Relaxed structures: Cmcm InVO4(011) on I4mm BaSrTi2O6(110) [perovskite (100)]

1 cell of InVO4(011) on 2 of BaSrTi2O6(110), with [100] along [1-11]; the film is strained by +4.2% and −2.8% in the plane and +0.5% along its normal. The learned potential PET-MAD placed the film on the substrate, for up to three pairs of terminations. DFT then relaxed up to 6 Å on each side of the interface, with the rest of the substrate held and the rest of the film rigid, and the same atoms of each slab alone.

The interface (10 Ba, 14 In, 116 O, 10 Sr, 20 Ti and 14 V atoms), relaxed in r2SCAN+rVV10:
184
Lattice="5.5915 0 0 -0.0577 11.1829 0 0 0 51.2" pbc="T T F"
O 2.719 0.034 6.729
Ba 2.768 2.816 6.719
O 5.54 2.867 6.729
O 2.69 5.625 6.729
Ba 2.739 8.408 6.719
O 5.511 8.458 6.729
Sr 0 0.008 7.004
Sr -0.028 5.6 7.004
Ti 2.793 0.007 8.626
O 4.146 1.434 8.638
Ti -0.013 2.805 8.626
Ti 2.765 5.598 8.626
O 4.118 7.025 8.638
Ti -0.042 8.396 8.626
O 1.347 1.451 8.654
O 1.335 4.23 8.67
O 4.117 4.235 8.651
O 1.318 7.042 8.654
O 1.307 9.822 8.67
O 4.088 9.827 8.651
Ba 5.572 0.024 10.684
O 2.752 0.059 10.657
Sr 2.778 2.807 10.679
O 5.513 2.838 10.657
Ba 5.543 5.615 10.684
O 2.723 5.651 10.657
Sr 2.749 8.399 10.679
O 5.485 8.43 10.657
O 1.331 1.457 12.613
O 4.134 1.45 12.608
Ti -0.013 2.795 12.613
O 1.324 4.246 12.618
O 4.112 4.253 12.613
Ti 2.768 5.59 12.613
O 1.302 7.048 12.613
O 4.105 7.042 12.608
Ti -0.042 8.386 12.613
O 1.295 9.837 12.618
O 4.084 9.844 12.613
Ti 2.739 11.182 12.613
O 2.739 0.049 14.585
Sr 5.584 0.007 14.585
Ba 2.758 2.819 14.585
O 5.528 2.852 14.585
O 2.711 5.64 14.585
Sr 5.556 5.599 14.585
Ba 2.729 8.411 14.585
O 5.499 8.443 14.585
O 1.331 1.457 16.556
O 4.134 1.45 16.561
Ti -0.013 2.795 16.556
O 1.324 4.246 16.551
O 4.112 4.253 16.556
Ti 2.768 5.59 16.556
O 1.302 7.048 16.556
O 4.105 7.042 16.561
Ti -0.042 8.386 16.556
O 1.295 9.837 16.551
O 4.084 9.844 16.556
Ti 2.739 11.182 16.556
Ba 5.568 0.024 18.528
O 2.747 0.056 18.528
Sr 2.774 2.803 18.528
O 5.521 2.845 18.528
O 2.718 5.647 18.528
Ba 5.539 5.615 18.528
Sr 2.745 8.394 18.528
O 5.492 8.436 18.528
Ti 2.838 0.021 20.497
O 4.117 1.441 20.491
O 1.319 1.482 20.471
Ti 0.006 2.813 20.503
O 1.313 4.283 20.529
O 4.086 4.256 20.462
Ti 2.788 5.602 20.488
O 1.293 7.035 20.504
O 4.082 7.05 20.453
Ti -0.011 8.383 20.484
O 1.272 9.793 20.51
O 4.083 9.848 20.523
O 2.625 0.054 22.411
O 5.489 2.904 22.414
Sr 0.051 0.067 22.463
Ba 2.735 2.849 22.495
Sr 5.483 5.574 22.453
O 2.889 5.683 22.546
O 5.481 8.269 22.529
Ba 2.762 8.403 22.467
O 4.192 9.939 24.123
O 4.143 1.435 24.151
O 1.156 4.308 24.262
Ti 2.888 11.158 24.327
O 1.263 1.455 24.404
Ti 5.54 2.66 24.403
O 1.425 7.088 24.395
Ti 0.124 8.555 24.407
Ti 2.421 5.515 24.46
O 1.378 9.88 24.499
O 3.997 4.263 24.637
O 4.644 7.774 25.621
O 3.3 0.1 26.302
O 5.227 2.88 26.318
O 2.889 5.609 26.352
O 2.49 2.787 26.494
V 3.696 3.912 26.579
In 3.672 7.33 27.328
In 0.948 1.907 27.555
V 3.556 10.969 27.876
O 3.556 9.323 28.124
O 3.899 4.185 28.241
O 5.161 0.502 28.417
O 2.264 0.594 28.694
O 5.05 6.641 28.826
O 2.335 6.68 28.901
O 0.936 3.462 28.957
O 0.828 9.058 28.981
V 0.87 7.47 29.467
In 3.695 5.345 29.978
In 0.788 10.922 30.037
V 0.883 3.292 30.602
O 0.848 1.676 31.002
O 0.836 7.372 31.128
O 2.335 4.095 31.197
O 5.022 4.093 31.2
O 3.646 6.786 31.548
O 2.177 10.099 31.485
O 5.045 10.081 31.474
O 3.673 1.328 31.601
V 3.617 10.923 32.083
In 3.654 3.233 32.646
In 0.83 8.825 32.647
V 3.634 6.729 33.209
O 3.643 5.158 33.712
O 2.192 7.551 33.821
O 5.072 7.553 33.824
O 3.616 10.832 33.752
O 2.3 2.377 34.09
O 5.014 2.38 34.088
O 0.853 4.776 34.198
O 0.823 10.284 34.159
V 0.861 3.204 34.702
In 3.666 1.106 35.265
In 0.84 6.696 35.264
V 0.82 10.193 35.827
O 0.83 8.621 36.33
O 0.86 3.112 36.37
O 2.259 11.016 36.443
O 4.97 11.015 36.44
O 2.2 5.843 36.706
O 5.078 5.84 36.708
O 3.658 2.564 36.777
O 3.631 8.239 36.817
V 3.639 6.667 37.32
In 0.852 4.569 37.883
In 3.618 10.159 37.882
V 3.656 2.473 38.446
O 3.663 0.887 38.918
O 3.636 6.599 38.981
O 2.214 3.29 39.085
O 5.096 3.289 39.087
O 2.255 9.334 39.299
O 4.989 9.334 39.294
O 0.842 6.064 39.361
O 0.874 0.591 39.599
V 0.824 10.148 39.943
In 3.629 8.11 40.46
In 0.863 2.479 40.62
V 0.84 5.992 41.016
O 0.846 4.418 41.543
O 2.267 6.829 41.613
O 5.003 6.831 41.611
O 0.821 9.949 41.577
O 3.622 9.462 42.024
O 2.188 1.712 42.198
O 5.13 1.713 42.199
O 3.654 4.184 42.875
V 3.66 2.436 42.954
In 0.872 0.218 43.124
In 3.637 6.167 43.093
V 3.617 9.481 43.704
O 2.254 10.367 44.184
O 4.974 10.376 44.192
O 3.624 7.779 44.262
O 3.661 1.989 44.467

The strained slab of Cmcm InVO4(011) alone (14 In, 56 O and 14 V atoms), relaxed in r2SCAN+rVV10:
84
Lattice="5.5915 0 0 -0.0577 11.1829 0 0 0 32" pbc="T T F"
O 3.681 0.208 6.824
O 3.66 5.575 7.013
O 2.31 2.982 7.085
O 5.031 2.991 7.093
V 3.667 3.877 7.571
In 0.877 1.962 8.16
In 3.646 7.198 8.175
V 3.622 10.931 8.333
O 3.63 9.183 8.398
O 2.214 0.472 9.089
O 5.144 0.472 9.091
O 3.66 3.908 9.253
O 5.022 6.54 9.65
O 0.869 3.432 9.692
O 2.275 6.54 9.653
O 0.844 8.955 9.726
V 0.852 7.38 10.253
In 0.829 10.894 10.654
In 3.654 5.265 10.81
V 0.866 3.226 11.326
O 0.874 1.598 11.673
O 0.848 7.306 11.908
O 2.289 4.044 11.977
O 5.031 4.044 11.973
O 2.192 10.079 12.181
O 5.062 10.08 12.184
O 3.675 1.309 12.343
O 3.647 6.782 12.28
V 3.626 10.904 12.818
In 3.663 3.214 13.38
In 0.84 8.806 13.382
V 3.643 6.71 13.944
O 3.653 5.139 14.447
O 3.625 10.812 14.486
O 2.202 7.532 14.556
O 5.082 7.534 14.559
O 2.309 2.358 14.825
O 5.023 2.361 14.823
O 0.863 4.757 14.933
O 0.832 10.265 14.894
V 0.87 3.184 15.437
In 3.675 1.087 16
In 0.85 6.677 15.999
V 0.83 10.174 16.562
O 0.869 3.093 17.105
O 0.839 8.602 17.065
O 2.268 10.997 17.177
O 4.98 10.996 17.174
O 2.209 5.824 17.441
O 5.087 5.821 17.443
O 3.668 2.545 17.512
O 3.64 8.22 17.552
V 3.648 6.648 18.055
In 0.862 4.55 18.618
In 3.627 10.14 18.617
V 3.665 2.454 19.18
O 3.673 0.867 19.653
O 3.645 6.58 19.716
O 2.224 3.271 19.82
O 5.105 3.27 19.822
O 2.264 9.314 20.034
O 4.998 9.315 20.029
O 0.852 6.045 20.096
O 0.883 0.572 20.334
V 0.834 10.129 20.678
In 3.639 8.091 21.195
In 0.872 2.46 21.355
V 0.849 5.973 21.75
O 0.856 4.399 22.278
O 2.277 6.81 22.347
O 5.013 6.812 22.346
O 0.83 9.93 22.312
O 3.631 9.443 22.759
O 2.197 1.693 22.933
O 5.139 1.694 22.934
O 3.663 4.165 23.61
V 3.669 2.416 23.689
In 3.646 6.148 23.828
In 0.882 0.199 23.859
V 3.626 9.462 24.439
O 2.263 10.348 24.919
O 4.984 10.356 24.927
O 3.633 7.76 24.997
O 3.67 1.97 25.202

The interface (10 Ba, 14 In, 116 O, 10 Sr, 20 Ti and 14 V atoms), relaxed in r2SCAN+rVV10:
184
Lattice="5.5915 0 0 -0.0577 11.1829 0 0 0 51.2" pbc="T T F"
O 4.052 1.434 6.536
O 1.283 1.476 6.542
O 1.266 4.208 6.53
O 4.03 4.243 6.548
O 4.023 7.026 6.536
O 1.254 7.067 6.542
O 1.237 9.8 6.53
O 4.001 9.834 6.548
Ti 2.86 0.03 6.649
Ti 0.057 2.826 6.646
Ti 2.831 5.622 6.649
Ti 0.028 8.417 6.646
Ba 5.584 0.033 8.449
Sr 2.8 2.828 8.37
Ba 5.555 5.625 8.449
Sr 2.772 8.42 8.37
O 2.732 0.042 8.507
O 5.501 2.837 8.506
O 2.703 5.633 8.507
O 5.472 8.428 8.506
Ti 2.846 0.019 10.5
O 1.296 1.448 10.491
O 4.104 1.436 10.473
Ti 0.034 2.813 10.499
O 1.292 4.233 10.488
O 4.089 4.256 10.479
Ti 2.817 5.61 10.5
O 1.267 7.039 10.491
O 4.075 7.027 10.473
Ti 0.005 8.404 10.499
O 1.263 9.825 10.488
O 4.06 9.847 10.479
O 2.739 0.049 12.445
Sr 5.584 0.007 12.445
Ba 2.758 2.819 12.445
O 5.528 2.852 12.445
O 2.711 5.64 12.445
Sr 5.556 5.599 12.445
Ba 2.729 8.411 12.445
O 5.499 8.443 12.445
O 1.331 1.457 14.416
O 4.134 1.45 14.422
Ti -0.013 2.795 14.416
O 1.324 4.246 14.412
O 4.112 4.253 14.416
Ti 2.768 5.59 14.416
O 1.302 7.048 14.416
O 4.105 7.042 14.422
Ti -0.042 8.386 14.416
O 1.295 9.837 14.412
O 4.084 9.844 14.416
Ti 2.739 11.182 14.416
Ba 5.568 0.024 16.388
O 2.747 0.056 16.388
Sr 2.774 2.803 16.388
O 5.521 2.845 16.388
O 2.718 5.647 16.388
Ba 5.539 5.615 16.388
Sr 2.745 8.394 16.388
O 5.492 8.436 16.388
O 1.331 1.457 18.36
O 4.134 1.45 18.355
Ti -0.013 2.795 18.36
O 1.324 4.246 18.365
O 4.112 4.253 18.36
Ti 2.768 5.59 18.36
O 1.302 7.048 18.36
O 4.105 7.042 18.355
Ti -0.042 8.386 18.36
O 1.295 9.837 18.365
O 4.084 9.844 18.36
Ti 2.739 11.182 18.36
Sr 5.568 0.038 20.321
O 5.53 2.778 20.293
Ba 2.75 2.881 20.292
Sr 5.541 5.641 20.323
O 2.719 5.663 20.299
Ba 2.724 8.383 20.339
O 5.506 8.47 20.347
O 2.751 0.027 20.359
Ti 2.759 0.085 22.2
O 1.315 4.252 22.221
O 4.166 4.258 22.225
O 1.378 1.411 22.328
O 4.123 1.417 22.332
Ti 5.537 2.924 22.342
Ti 2.73 5.667 22.392
O 1.325 7.033 22.381
O 4.116 7.035 22.374
Ti 5.511 8.445 22.445
O 1.332 9.863 22.426
O 4.086 9.869 22.42
Sr 2.742 2.841 23.983
O 5.542 2.91 24.188
O 2.731 5.404 24.212
Sr 2.715 8.588 24.178
Ba 5.553 0.133 24.322
Ba 5.526 5.653 24.339
O 5.502 8.385 24.286
O 2.76 0.175 24.635
O 2.742 1.985 26.247
O 2.698 7.371 26.32
O 1.324 10.116 26.394
O 4.081 10.126 26.403
V 2.756 0.004 26.483
In 5.501 9.196 27.568
In 2.729 3.342 27.668
V 2.707 7.032 27.889
O 2.715 5.331 28.075
O 2.746 0.3 28.221
O 1.242 7.766 28.578
O 4.176 7.764 28.57
O 1.344 2.641 29.088
O 4.119 2.642 29.086
O 5.518 5.061 29.126
O 5.49 10.675 29.061
V 5.526 3.482 29.679
In 2.737 1.256 30.077
In 5.504 6.96 30.111
V 5.483 10.475 30.702
O 5.491 8.858 31.09
O 1.392 0.087 31.322
O 4.094 0.086 31.315
O 5.523 3.372 31.328
O 1.279 6.131 31.581
O 4.142 6.132 31.583
O 2.73 2.759 31.67
O 2.701 8.547 31.726
V 2.709 6.96 32.209
In 5.514 4.862 32.773
In 2.689 10.453 32.772
V 2.727 2.766 33.335
O 2.736 1.195 33.838
O 1.285 3.589 33.947
O 2.708 6.869 33.878
O 4.165 3.59 33.95
O 1.335 9.597 34.216
O 4.048 9.6 34.214
O 5.537 0.813 34.324
O 5.507 6.321 34.285
V 5.487 10.423 34.828
In 5.524 2.733 35.39
In 2.701 8.326 35.391
V 5.505 6.23 35.953
O 5.514 4.658 36.456
O 5.486 10.332 36.496
O 1.351 7.053 36.569
O 4.063 7.052 36.566
O 1.292 1.88 36.832
O 4.17 1.877 36.834
O 2.724 4.277 36.943
O 2.693 9.784 36.903
V 2.731 2.704 37.446
In 5.536 0.606 38.009
In 2.711 6.197 38.008
V 2.691 9.693 38.572
O 2.698 8.106 39.044
O 2.728 2.636 39.108
O 1.249 10.51 39.211
O 4.131 10.509 39.213
O 1.348 5.37 39.425
O 4.081 5.371 39.42
O 5.526 2.102 39.487
O 5.5 7.811 39.726
V 5.508 6.185 40.069
In 2.722 4.147 40.586
In 5.489 9.699 40.746
V 5.524 2.029 41.142
O 5.53 0.455 41.669
O 1.36 2.866 41.739
O 4.096 2.868 41.737
O 5.505 5.986 41.703
O 2.715 5.499 42.15
O 1.223 8.932 42.325
O 4.165 8.933 42.325
O 2.746 0.221 43.001
V 2.695 9.655 43.08
In 2.729 2.204 43.219
In 5.499 7.438 43.251
V 2.709 5.518 43.83
O 1.346 6.404 44.31
O 4.067 6.412 44.318
O 2.716 3.816 44.388
O 2.696 9.209 44.593
